Relaxed structures: P42/mnm ZnSb2O6(100) on F-43m GaN(110)

1 cell of ZnSb2O6(100) on 3 of GaN(110), with [010] along [001]; the film is strained by +2.6% and −3.7% in the plane and +0.9% along its normal. The learned potential PET-MAD placed the film on the substrate, for up to three pairs of terminations. DFT then relaxed up to 6 Å on each side of the interface, with the rest of the substrate held and the rest of the film rigid, and the same atoms of each slab alone.

The strained slab of P42/mnm ZnSb2O6(100) alone (48 O, 16 Sb and 8 Zn atoms), relaxed in r2SCAN+rVV10:
72
Lattice="0 4.4965 0 -9.5386 0 0 0 0 32" pbc="T T F"
O -6.171 2.754 6.669
O -0.193 2.755 6.669
O -3.182 2.893 6.831
Zn -7.952 2.466 7.419
Sb -4.772 2.151 7.787
Sb -1.591 2.151 7.788
O -3.182 1.058 8.493
O -6.23 1.023 8.564
O -0.134 1.022 8.563
O -7.952 3.396 9.227
O -4.809 3.345 9.3
O -1.553 3.343 9.302
Sb -9.535 4.328 10.099
Sb -6.368 4.326 10.098
Zn -3.181 4.378 10.153
O -7.951 0.733 10.942
O -4.845 0.768 11.016
O -1.519 0.772 11.014
O -6.303 3.017 11.567
O -3.183 2.985 11.614
O -0.059 3.019 11.571
Zn -7.95 2.096 12.467
Sb -4.769 2.095 12.466
Sb -1.594 2.098 12.467
O -3.18 1.219 13.341
O -6.304 1.209 13.395
O -0.07 1.195 13.39
O -4.84 3.446 13.898
O -1.536 3.458 13.894
O -7.949 3.463 13.953
Sb -6.364 4.346 14.822
Zn -3.181 4.345 14.823
Sb 0 4.344 14.823
O -7.953 0.729 15.693
O -1.522 0.748 15.746
O -4.83 0.733 15.752
O -0.059 2.981 16.248
O -6.293 2.996 16.254
O -3.183 2.974 16.305
Zn -7.95 2.096 17.178
Sb -4.769 2.095 17.177
Sb -1.594 2.098 17.179
O -6.304 1.209 18.107
O -3.18 1.219 18.052
O -0.07 1.195 18.101
O -4.84 3.446 18.609
O -1.536 3.458 18.605
O -7.949 3.463 18.664
Sb -6.364 4.346 19.533
Zn -3.181 4.345 19.534
Sb 0 4.344 19.535
O -7.951 0.74 20.389
O -4.825 0.767 20.431
O -1.537 0.767 20.433
O -6.293 3.018 20.993
O -0.071 3.015 20.991
O -3.182 2.98 21.055
Zn -7.951 2.131 21.854
Sb -4.764 2.079 21.905
Sb -1.599 2.078 21.906
O -6.332 1.105 22.707
O -0.033 1.105 22.708
O -3.182 1.145 22.777
O -4.888 3.279 23.444
O -1.476 3.28 23.442
O -7.951 3.309 23.519
Sb -6.356 4.405 24.228
Sb -0.007 4.404 24.228
Zn -3.182 0.161 24.561
O -7.951 0.642 25.2
O -4.946 0.501 25.344
O -1.417 0.498 25.344
